Relaxed structures from a DFT study of these cases:
- an O vacancy with 2 N in place of 2 O beside it near the interface of amorphous Al2O3 on amorphous InGaZnO4
- an O vacancy near the interface of amorphous Al2O3 on amorphous InGaZnO4

They can include metastable forms and reference structures, such as a clean host or a free molecule. Learned potentials proposed many of the starting structures, and made any amorphous part.

A periodic cell (Al52Ga20In20N2O155Zn20, charge +2, net moment 2 μB), relaxed in r2SCAN:
269
Lattice="11 0 0 0 11 0 0 0 25.6374" pbc="T T T"
O 7.581 9.485 0.235
Ga 8.3 3.741 0.311
O 0.278 9.918 0.252
In 2.587 3.946 0.503
Zn 6.938 0.255 0.657
Zn 3.55 0.529 0.66
O 5.71 7.192 0.654
Ga 5.707 5.309 1.071
O 8.993 5.307 1.095
In 3.587 7.512 1.075
O 1.399 7.716 1.137
In 9.417 9.081 1.058
O 5.869 3.229 1.179
In 10.965 6.136 1.152
O 3.854 5.383 1.337
O 3.121 2.189 1.645
O 9.083 2.639 1.607
Zn 10.984 2.892 1.629
O 3.357 9.817 1.607
O 0.437 0.973 1.752
Zn 1.48 9.637 1.832
O 0.947 4.455 2.181
O 5.854 0.273 2.361
O 9.659 7.527 2.539
O 8.827 10.581 2.496
Ga 5.804 2.105 2.563
O 6.425 5.559 2.865
Zn 8.478 5.791 2.942
Ga 10.401 0.299 3.09
O 4.338 7.704 3.087
Ga 2.872 1.997 3.433
Zn 8.863 2.857 3.499
O 0.426 9.719 3.5
In 4.312 9.88 3.483
O 1.08 6.703 3.713
O 7.161 2.09 3.834
O 4.62 2.679 3.904
Zn 5.017 4.689 3.948
Ga 1.358 4.861 3.961
Ga 10.76 7.968 3.962
In 7.415 10.907 4.131
O 2.962 0.36 4.219
Zn 2.902 7.111 4.236
O 9.399 4.52 4.25
In 6.082 7.325 4.275
O 1.688 2.994 4.383
O 10.131 1.451 4.508
O 6.052 9.39 4.496
O 3.241 5.184 4.567
O 7.968 6.877 5.014
Zn 1.627 10.158 5.017
O 2.983 8.811 5.129
Ga 5.798 2.41 5.469
O 6.217 4.231 5.531
O 8.773 10.036 5.522
Zn 0.14 2.933 5.649
O 10.701 8.114 5.769
O 0.873 4.871 5.89
O 6.699 0.915 5.976
In 8.348 4.976 5.954
O 5.125 6.819 6.125
In 2.818 3.978 6.308
In 9.826 0.502 6.49
O 4.221 2.323 6.607
In 8.723 8.199 6.594
Zn 0.347 6.515 6.703
O 0.901 10.725 6.736
In 3.899 8.254 6.908
Zn 2.782 0.883 7.045
O 9.798 2.577 7.08
O 1.561 2.49 7.173
Zn 5.765 5.361 7.265
O 4.266 10.352 7.287
O 9.471 6.262 7.381
O 1.79 7.619 7.611
In 6.453 10.749 7.634
O 7.491 4.405 7.801
O 7.093 8.745 7.827
Ga 0.902 9.27 7.907
O 4.035 4.514 7.993
O 8.503 0.377 8.169
In 8.107 2.513 8.511
Ga 4.463 2.596 8.534
O 10.191 9.035 8.614
O 6.118 1.775 8.689
In 0.297 2.967 8.792
Zn 8.662 5.459 9.015
O 4.178 8.236 9.048
O 3.367 1.122 9.098
Ga 3.955 10.202 9.163
O 5.918 6.045 9.288
N 2.063 9.687 9.438
O 0.087 1.023 9.569
Zn 2.243 7.602 9.613
O 9.488 3.742 9.673
Ga 4.366 5.205 9.736
In 6.357 8.046 9.657
O 5.735 10.251 9.872
O 1.713 3.894 10.008
In 9.426 10.92 10.007
Ga 10.087 7.93 10.124
Zn 1.763 0.429 10.195
O 8.439 7.058 10.17
O 4.505 3.43 10.308
O 0.545 6.888 10.412
Zn 6.174 1.105 10.582
O 8.092 1.466 10.595
O 3.285 6.319 10.737
Ga 2.923 3.006 11.204
O 9.83 9.374 11.319
In 1.094 5.229 11.607
O 2.193 1.41 11.737
In 9.121 2.851 11.755
Ga 4.153 7.503 11.888
O 6.02 7.689 11.936
Zn 7.967 6.465 11.996
N 3.449 9.281 12.014
O 5.159 1.35 12.195
O 10.936 3.575 12.306
O 8.145 4.657 12.37
O 2.769 4.226 12.545
Zn 4.709 10.573 12.619
O 10.056 1.038 12.775
Ga 0.869 1.36 13.024
Ga 9.797 9.118 13.159
O 8.339 7.92 13.253
Ga 2.091 9.255 13.318
O 0.508 8.296 13.433
O 3.618 6.975 13.513
Ga 5.852 2.249 13.616
O 0.404 5.65 13.594
O 7.708 2.311 13.669
Zn 4.038 4.958 13.689
Ga 6.605 8.348 13.723
O 5.794 4.072 13.87
O 6.118 10.131 13.945
Al 7.744 4.174 14.024
O 1.482 10.859 13.953
Al 0.032 4.011 14.113
O 0.986 2.547 14.357
Al 0.561 6.983 14.661
O 9.525 10.024 14.7
In 9.268 1.16 14.799
O 9.395 3.755 14.848
O 7.502 5.663 15.013
O 3.057 9.17 14.965
O 5.729 7.611 15.234
O 5.261 1.509 15.251
Al 3.669 7.485 15.333
O 4.131 5.702 15.579
O 1.972 6.758 15.629
Al 6.118 10.96 15.557
O 10.191 7.267 15.697
Al 1.991 10.454 15.687
O 3.064 3.449 15.811
Al 5.867 5.699 15.838
O 7.73 0.39 16.132
Al 1.404 2.537 16.093
O 0.64 4.302 16.057
Al 8.609 6.547 16.14
Al 2.415 5.078 16.153
Al 9.847 9.018 16.172
O 2.295 1.039 16.297
Al 4.582 2.777 16.398
O 8.172 8.316 16.376
O 0.526 9.66 16.366
O 10.549 1.891 16.485
Al 9.812 3.581 16.692
O 5.819 4.064 16.703
O 5.496 9.791 16.721
Al 6.501 8.268 16.915
O 8.909 5.132 17.195
O 8.101 2.781 17.263
O 6.681 6.42 17.344
O 3.928 7.711 17.292
Al 7.295 4.276 17.645
O 2.751 10.177 17.628
Al 7.867 1.123 17.751
O 4.317 1.96 17.913
O 2.477 5.252 17.898
Al 4.217 9.343 17.865
O 1.545 2.614 18.049
Al 2.645 1.088 18.143
Al 1.015 9.596 18.077
Al 2.747 6.908 18.381
O 10.317 3.523 18.512
O 10.17 9.104 18.474
O 6.468 0.516 18.638
Al 10.875 1.79 18.62
O 1.375 7.967 18.581
O 9.318 0.779 18.7
Al 1.129 4.319 18.69
O 6.689 8.525 18.694
O 0.893 0.221 18.806
O 0.09 5.764 18.886
Al 7.183 6.811 19.139
Al 9.437 5.066 19.225
O 7.459 4.753 19.333
O 8.922 6.867 19.303
Al 10.687 7.451 19.267
Al 5.125 1.526 19.473
O 4.534 9.365 19.644
Al 9.468 10.288 19.631
Al 6.368 9.979 19.812
O 3.35 0.902 19.866
O 3.462 6.749 19.977
O 5.946 6.403 20.348
O 0.441 1.926 20.425
O 5.995 2.816 20.448
O 1.861 4.256 20.37
O 7.992 10.166 20.501
Al 0.965 0.212 20.706
Al 6.15 4.637 20.8
Al 4.84 7.774 20.768
O 2.064 9.778 20.839
O 5.57 0.37 20.883
O 9.76 4.736 20.945
O 0.099 7.496 20.995
Al 3.751 10.492 20.953
Al 2.943 5.481 21.088
O 10.446 10.361 21.053
Al 1.278 2.996 21.489
O 6.197 8.794 21.457
O 4.377 4.578 21.643
Al 6.604 1.674 21.821
Al 0.049 5.801 21.819
Al 1.659 8.192 21.776
O 3.606 8.27 22.018
Al 7.594 9.623 22.14
O 1.813 6.3 22.168
O 8.271 2.352 22.25
O 7.189 4.865 22.306
Al 8.877 4.207 22.401
O 0.987 0.493 22.517
O 2.684 2.467 22.505
O 0.412 3.976 22.64
O 3.863 10.95 22.758
Al 4.14 3.372 22.923
Al 10.603 10.251 22.86
O 6.993 0.112 23.006
O 9.065 9.086 22.987
O 5.609 2.403 23.128
O 9.785 5.949 23.099
Al 2.458 0.861 23.304
O 0.769 8.88 23.275
O 5.029 6.457 23.594
Al 4.147 7.927 23.642
Al 6.581 5.772 23.712
Al 5.35 10.845 23.737
Al 9.28 7.473 23.768
Al 8.71 1.726 23.869
O 10.002 0.533 24.187
O 9.315 3.545 24.217
O 7.582 7.178 24.198
Al 0.102 3.936 24.339
O 5.365 9.14 24.253
O 4.065 3.483 24.692
O 2.833 8.063 24.775
O 2.142 0.527 24.962
Al 5.718 2.655 25.021
Al 1.049 8.406 25.012
O 6.697 4.616 25.099
O 5.201 0.818 25.233
O 7.505 1.956 25.178
O 1.013 5.146 25.216
O 10.276 7.668 25.232
Al 6.562 8.235 25.203
O 0.59 2.576 25.35
Al 0.441 0.745 25.506

A periodic cell (Al52Ga20In20N2O155Zn20), relaxed in r2SCAN:
269
Lattice="11 0 0 0 11 0 0 0 25.6374" pbc="T T T"
O 7.59 9.483 0.222
O 0.296 9.922 0.249
Ga 8.296 3.756 0.323
In 2.576 3.947 0.492
Zn 6.96 0.257 0.681
Zn 3.566 0.533 0.674
O 5.705 7.188 0.652
Ga 5.701 5.302 1.081
O 8.967 5.334 1.096
In 3.575 7.503 1.096
O 1.393 7.72 1.133
In 9.427 9.092 1.064
O 5.877 3.223 1.183
In 10.951 6.144 1.167
O 3.846 5.377 1.316
O 3.106 2.205 1.623
O 9.082 2.659 1.607
O 3.372 9.792 1.566
O 0.418 0.975 1.749
Zn 10.987 2.894 1.652
Zn 1.494 9.644 1.854
O 0.934 4.476 2.184
O 5.845 0.293 2.34
O 9.675 7.536 2.533
O 8.819 10.598 2.472
Ga 5.823 2.116 2.59
O 6.396 5.55 2.864
Zn 8.451 5.819 2.965
Ga 10.397 0.285 3.106
O 4.288 7.682 3.108
Ga 2.858 2.015 3.417
Zn 8.867 2.854 3.512
O 0.442 9.725 3.512
In 4.301 9.864 3.467
O 1.108 6.726 3.719
O 7.172 2.076 3.865
O 4.605 2.669 3.903
Zn 4.989 4.685 3.97
Ga 1.353 4.878 3.976
Ga 10.773 7.976 3.969
O 2.914 0.333 4.073
O 9.377 4.538 4.229
In 7.396 10.911 4.157
In 6.037 7.309 4.312
O 1.662 3.002 4.352
Zn 2.904 7.134 4.364
O 6.061 9.367 4.411
O 10.119 1.462 4.492
O 3.221 5.184 4.598
O 7.937 6.865 5.002
Zn 1.653 10.23 5.072
O 3.019 8.874 5.183
Ga 5.728 2.405 5.519
O 6.181 4.226 5.519
O 8.8 10.049 5.462
Zn 0.139 2.905 5.648
O 10.653 8.076 5.758
O 0.838 4.873 5.889
O 6.503 0.823 5.961
In 8.347 4.963 5.956
O 5.059 6.866 6.146
In 2.776 3.998 6.368
In 9.787 0.51 6.507
In 8.698 8.228 6.595
O 4.181 2.375 6.659
Zn 0.313 6.517 6.746
O 0.815 10.73 6.733
O 9.73 2.603 7.037
In 3.851 8.319 7.025
O 1.496 2.479 7.157
Zn 5.739 5.399 7.261
Zn 2.742 0.903 7.393
O 9.416 6.26 7.387
O 1.756 7.613 7.609
O 4.091 10.398 7.616
In 6.258 10.775 7.737
O 7.445 4.374 7.755
O 7.047 8.787 7.773
O 4.008 4.621 8.006
Ga 0.884 9.302 7.951
O 8.402 0.383 8.13
In 8.073 2.507 8.518
Ga 4.473 2.724 8.573
O 10.113 9.021 8.568
O 6.075 1.794 8.704
In 0.245 3.013 8.785
Zn 8.541 5.466 9.016
O 4.313 8.097 9.075
O 3.224 1.512 9.296
O 6.03 5.985 9.32
N 1.924 9.631 9.487
O 10.938 1.126 9.578
In 6.405 8.021 9.618
O 9.416 3.772 9.659
Zn 2.114 7.61 9.67
Ga 3.835 9.851 9.661
Ga 4.392 5.313 9.768
O 1.693 3.942 9.932
O 5.739 10.231 9.947
In 9.358 10.908 9.95
Ga 10.065 7.928 10.097
Zn 1.608 0.362 10.175
O 8.407 7.084 10.161
O 4.592 3.557 10.326
O 0.444 6.806 10.41
Zn 6.121 1.123 10.594
O 8.05 1.462 10.602
O 3.257 6.373 10.775
Ga 2.936 2.887 10.987
O 9.803 9.383 11.282
In 1.189 5.196 11.586
O 2.103 1.391 11.686
In 9.133 2.853 11.709
N 3.566 9.381 11.8
Ga 4.167 7.585 11.925
Zn 7.909 6.443 11.965
O 6.066 7.619 11.987
O 5.161 1.364 12.233
O 10.916 3.616 12.294
O 2.816 4.082 12.435
O 8.135 4.639 12.364
Zn 4.831 10.534 12.631
O 10.047 1.08 12.792
Ga 0.872 1.389 13.003
Ga 9.856 9.084 13.107
Ga 2.221 9.349 13.142
O 8.407 7.87 13.255
O 0.61 8.335 13.358
O 3.611 6.924 13.501
Ga 5.847 2.273 13.633
Zn 4.012 4.938 13.582
O 0.566 5.633 13.604
O 7.705 2.32 13.726
Ga 6.669 8.318 13.716
O 5.795 4.098 13.92
O 1.49 10.859 13.905
Al 7.767 4.164 14.019
O 6.232 10.111 13.969
Al 0.049 4.025 14.076
O 0.978 2.557 14.362
Al 0.667 7.028 14.59
O 9.541 10.009 14.64
In 9.281 1.154 14.784
O 9.43 3.807 14.848
O 3.076 9.165 14.898
O 7.524 5.644 15.018
O 5.758 7.581 15.222
O 5.291 1.487 15.27
Al 3.679 7.467 15.286
O 4.127 5.68 15.569
O 10.24 7.269 15.584
Al 1.982 10.427 15.608
Al 6.173 10.947 15.56
O 1.99 6.777 15.672
O 3.07 3.421 15.827
Al 5.86 5.652 15.79
Al 1.414 2.526 16.089
O 0.664 4.292 16.112
Al 2.442 5.072 16.146
Al 8.688 6.522 16.062
Al 9.865 8.998 16.076
O 7.782 0.381 16.152
O 2.269 0.999 16.285
Al 4.596 2.758 16.396
O 8.215 8.264 16.373
O 0.527 9.646 16.352
O 10.551 1.889 16.491
Al 9.846 3.597 16.683
O 5.824 4.04 16.707
O 5.541 9.772 16.716
Al 6.519 8.215 16.894
O 8.951 5.16 17.194
O 8.121 2.813 17.262
O 3.961 7.707 17.28
O 6.663 6.371 17.354
Al 7.309 4.324 17.62
O 2.77 10.162 17.64
Al 7.897 1.15 17.751
Al 4.244 9.336 17.842
O 4.32 1.929 17.906
O 2.508 5.242 17.9
Al 2.65 1.056 18.127
O 1.562 2.591 18.053
Al 1.026 9.586 18.061
Al 2.77 6.907 18.352
O 10.338 3.525 18.516
O 10.205 9.102 18.52
O 6.495 0.524 18.633
Al 10.895 1.79 18.613
O 1.396 7.96 18.576
O 9.333 0.793 18.718
Al 1.145 4.316 18.661
O 6.717 8.508 18.678
O 0.903 0.209 18.807
O 0.112 5.765 18.898
Al 7.202 6.797 19.127
Al 9.458 5.065 19.225
O 7.483 4.746 19.329
O 8.939 6.86 19.328
Al 10.705 7.454 19.275
Al 5.136 1.517 19.463
O 4.56 9.36 19.632
Al 9.491 10.295 19.637
Al 6.391 9.97 19.789
O 3.358 0.893 19.868
O 3.479 6.751 19.963
O 5.963 6.396 20.343
O 0.456 1.919 20.428
O 6.005 2.808 20.444
O 1.873 4.251 20.358
O 8.007 10.162 20.496
Al 0.985 0.208 20.705
Al 6.168 4.632 20.787
Al 4.857 7.768 20.755
O 2.08 9.771 20.845
O 5.584 0.361 20.872
O 9.776 4.726 20.95
Al 3.77 10.485 20.945
O 0.116 7.495 21.005
Al 2.957 5.478 21.065
O 10.457 10.373 21.068
O 6.214 8.784 21.45
Al 1.294 2.996 21.481
O 4.388 4.574 21.628
Al 6.61 1.666 21.819
Al 0.064 5.797 21.817
Al 1.676 8.188 21.778
O 3.624 8.261 22.015
Al 7.604 9.619 22.132
O 1.834 6.291 22.159
O 8.279 2.346 22.251
O 7.199 4.862 22.302
Al 8.885 4.203 22.399
O 1.008 0.489 22.52
O 2.7 2.466 22.497
O 0.433 3.974 22.643
O 3.879 10.946 22.755
Al 4.154 3.376 22.916
Al 10.62 10.254 22.866
O 6.995 0.104 22.999
O 9.073 9.085 22.986
O 5.622 2.406 23.123
O 9.796 5.951 23.097
Al 2.477 0.863 23.305
O 0.783 8.878 23.278
O 5.034 6.441 23.585
Al 4.153 7.91 23.643
Al 6.587 5.763 23.711
Al 5.36 10.833 23.742
Al 9.285 7.473 23.769
Al 8.72 1.733 23.875
O 10.014 0.538 24.185
O 9.318 3.551 24.211
O 7.586 7.172 24.196
O 5.372 9.127 24.249
Al 0.103 3.941 24.34
O 4.071 3.482 24.684
O 2.835 8.04 24.77
O 2.156 0.543 24.964
Al 5.724 2.649 25.024
Al 1.056 8.404 25.019
O 6.695 4.608 25.095
O 5.208 0.816 25.225
O 7.512 1.954 25.177
O 1.001 5.157 25.215
O 10.276 7.677 25.23
Al 6.567 8.229 25.21
O 0.591 2.584 25.353
Al 0.455 0.75 25.516

A periodic cell (Al52Ga20In20N2O155Zn20, charge +4, net moment 2 μB), relaxed in r2SCAN:
269
Lattice="11 0 0 0 11 0 0 0 25.6374" pbc="T T T"
O 7.595 9.494 0.246
O 0.249 9.911 0.241
Ga 8.272 3.72 0.271
Zn 6.957 0.297 0.449
In 2.587 3.948 0.529
Zn 3.573 0.552 0.554
O 5.664 7.265 0.718
Ga 5.703 5.34 1.025
O 9 5.28 1.01
In 10.97 6.101 1.102
In 3.524 7.508 1.144
In 9.417 9.045 1.088
O 5.924 3.255 1.163
O 1.366 7.726 1.168
O 3.863 5.382 1.422
O 3.405 9.808 1.471
O 3.131 2.17 1.594
O 9.026 2.582 1.559
Zn 10.933 2.842 1.611
O 0.463 0.932 1.737
Zn 1.533 9.696 1.765
O 5.848 0.336 2.061
O 0.917 4.393 2.176
Ga 5.87 2.088 2.517
O 9.756 7.446 2.513
O 8.941 10.356 2.724
O 6.411 5.613 2.812
Zn 8.486 5.768 2.829
Ga 10.501 0.227 3.106
In 4.652 10.002 3.146
O 4.243 7.867 3.239
Ga 2.95 1.92 3.376
Zn 8.85 2.781 3.455
O 0.602 9.674 3.531
O 4.66 2.634 3.848
Zn 4.942 4.676 3.814
O 1.245 6.613 3.765
O 7.133 1.941 3.882
Ga 10.951 7.882 3.854
Ga 1.34 4.733 3.953
O 3.24 0.249 4.112
O 9.268 4.503 4.133
In 6.156 7.412 4.074
O 9.974 1.376 4.417
O 1.7 2.773 4.359
O 6.228 9.536 4.466
In 7.823 10.995 4.485
O 3.192 5.032 4.594
Zn 3.014 7.02 4.553
O 7.979 6.958 4.913
Zn 1.936 10.151 4.897
Ga 5.836 2.391 5.445
O 6.137 4.236 5.378
Zn 0.112 2.522 5.615
O 10.729 7.94 5.686
O 2.664 8.549 5.746
O 0.704 4.538 5.779
In 8.166 4.998 5.764
O 5.089 6.757 5.836
O 8.782 10.142 6.142
O 7.048 1.274 6.319
In 2.758 3.814 6.276
O 4.265 2.221 6.572
In 8.719 8.117 6.577
Zn 0.095 6.042 6.718
In 4.551 8.444 6.791
O 1.194 10.481 6.764
Ga 1.037 8.563 6.936
Zn 2.849 0.752 7.008
Zn 5.639 5.289 7.073
O 9.947 2.171 7.197
O 1.62 2.345 7.24
O 4.589 10.468 7.241
O 9.264 6.179 7.28
In 10.221 0.009 7.478
O 7.397 4.293 7.607
O 1.536 6.942 7.643
O 6.829 8.583 7.623
In 6.739 10.722 7.692
O 4.028 4.408 7.938
In 8.053 2.4 8.167
O 10.426 8.865 8.248
Ga 4.474 2.506 8.505
O 8.512 0.276 8.722
O 6.121 1.764 8.837
In 0.256 2.915 8.772
O 3.914 8.364 8.83
Zn 8.366 5.455 8.898
O 3.375 0.94 9.026
O 5.941 6.019 9.049
Ga 4.198 10.212 9.125
Zn 2.256 7.24 9.359
O 0.11 0.845 9.461
O 9.348 3.746 9.473
Ga 4.455 5.14 9.644
In 6.408 7.994 9.617
Ga 10.138 8.013 9.907
O 5.913 10.161 9.855
O 1.515 4 10.014
O 8.464 7.092 10.054
Zn 1.822 0.478 10.152
O 4.372 3.38 10.282
O 0.592 7.022 10.453
O 3.401 6.276 10.646
In 9.457 0.261 10.668
Zn 6.189 1.078 10.657
N 2.905 9.882 10.777
O 7.994 1.638 11.014
Ga 2.758 3.177 11.178
O 9.885 9.327 11.201
In 8.897 3.37 11.511
In 0.91 5.344 11.645
O 2.089 1.565 11.683
O 5.991 7.599 11.672
N 3.455 9.399 11.809
Ga 4.213 7.375 11.885
Zn 7.851 6.757 11.999
O 5.207 1.175 12.306
O 10.731 3.637 12.309
O 7.979 4.921 12.454
O 2.629 4.362 12.555
O 10.227 0.464 12.738
Zn 4.891 10.393 12.863
Ga 0.942 1.191 13.047
Ga 9.959 9.384 13.114
O 8.424 8.139 13.222
O 3.327 7.381 13.445
Ga 2.264 9.036 13.446
O 0.523 8.386 13.529
O 0.267 5.71 13.634
Ga 5.973 2.108 13.662
O 7.806 2.338 13.778
O 5.786 3.934 13.883
Zn 3.922 4.449 13.88
O 1.779 10.801 13.886
Al 10.919 4.037 14.117
Al 7.689 4.229 14.076
O 6.263 10.178 14.195
O 0.718 2.432 14.326
Ga 7.145 8.568 14.421
Al 0.467 7.041 14.716
O 9.454 10.038 14.804
In 9.254 1.149 14.852
O 9.324 3.908 14.929
O 7.424 5.732 15.049
O 3.225 9.264 15.095
O 5.276 1.533 15.336
Al 3.674 7.54 15.341
O 5.679 7.654 15.328
O 4.089 5.757 15.405
O 3.075 3.497 15.647
O 1.935 6.84 15.63
Al 2.079 10.505 15.682
Al 6.113 0.035 15.778
O 10.129 7.328 15.826
O 0.672 4.321 15.948
Al 5.798 5.789 15.857
Al 1.3 2.561 16.055
Al 2.364 5.135 16.088
Al 8.557 6.552 16.192
O 7.989 8.366 16.215
O 7.749 0.432 16.259
O 2.265 1.118 16.265
Al 9.866 9.092 16.289
O 0.579 9.717 16.304
Al 4.561 2.831 16.396
O 10.467 1.947 16.51
Al 9.675 3.599 16.734
O 5.727 4.169 16.728
O 5.468 9.819 16.855
Al 6.368 8.248 17.041
O 7.999 2.871 17.323
O 8.861 5.176 17.254
O 3.933 7.717 17.333
O 6.669 6.437 17.407
O 2.735 10.266 17.625
Al 7.198 4.384 17.701
Al 7.835 1.216 17.839
O 2.469 5.272 17.837
O 4.262 2.049 17.914
Al 4.141 9.369 17.91
O 1.507 2.67 18.005
Al 1.016 9.669 18.023
Al 2.613 1.164 18.128
O 10.086 9.175 18.308
Al 2.697 6.925 18.376
O 10.291 3.571 18.505
O 1.341 8.037 18.534
O 6.41 0.582 18.647
Al 10.845 1.846 18.645
Al 1.122 4.359 18.674
O 0.848 0.267 18.778
O 9.288 0.864 18.755
O 0.092 5.809 18.828
O 6.712 8.548 18.756
Al 9.433 5.118 19.213
Al 7.185 6.841 19.232
Al 10.689 7.486 19.231
O 8.932 6.932 19.286
O 7.433 4.842 19.385
Al 5.075 1.595 19.476
Al 9.433 10.326 19.596
O 4.508 9.4 19.661
O 3.308 0.958 19.847
Al 6.332 10.031 19.833
O 3.406 6.795 19.973
O 1.849 4.292 20.346
O 0.434 1.96 20.41
O 5.961 2.879 20.422
O 5.901 6.458 20.393
O 7.969 10.213 20.489
Al 0.945 0.233 20.681
Al 6.105 4.685 20.831
Al 4.798 7.822 20.794
O 2.055 9.805 20.809
O 5.528 0.432 20.881
O 9.761 4.787 20.922
Al 3.719 10.556 20.932
O 0.105 7.53 20.951
O 10.442 10.339 20.997
Al 2.908 5.525 21.091
Al 1.264 3.035 21.475
O 6.16 8.861 21.469
O 4.339 4.633 21.651
Al 6.581 1.739 21.802
Al 0.026 5.847 21.816
Al 1.651 8.22 21.769
O 3.57 8.268 22.047
Al 7.582 9.664 22.132
O 8.26 2.394 22.195
O 1.777 6.325 22.175
O 7.18 4.913 22.299
Al 8.87 4.255 22.38
O 0.953 0.511 22.48
O 2.658 2.5 22.503
O 0.389 4.006 22.623
O 3.82 10.97 22.721
Al 10.584 10.254 22.826
Al 4.102 3.427 22.928
O 6.974 0.154 22.981
O 9.047 9.102 22.964
O 5.599 2.504 23.087
O 9.747 5.988 23.074
Al 2.42 0.883 23.276
O 0.753 8.899 23.261
O 5.012 6.481 23.645
Al 6.572 5.81 23.703
Al 4.108 7.936 23.676
Al 5.318 10.849 23.666
Al 8.716 1.758 23.802
Al 9.249 7.499 23.77
O 9.977 0.536 24.145
O 9.307 3.562 24.176
O 7.556 7.213 24.221
Al 0.098 3.919 24.325
O 5.335 9.169 24.256
O 4.049 3.533 24.699
O 2.791 8.032 24.8
O 2.107 0.519 24.925
Al 5.705 2.7 24.974
Al 1.022 8.407 25.001
O 5.175 0.879 25.107
O 7.492 1.992 25.094
O 6.674 4.651 25.077
O 1.034 5.117 25.202
O 10.269 7.661 25.22
Al 6.527 8.27 25.219
O 0.539 2.554 25.341
Al 0.412 0.73 25.472
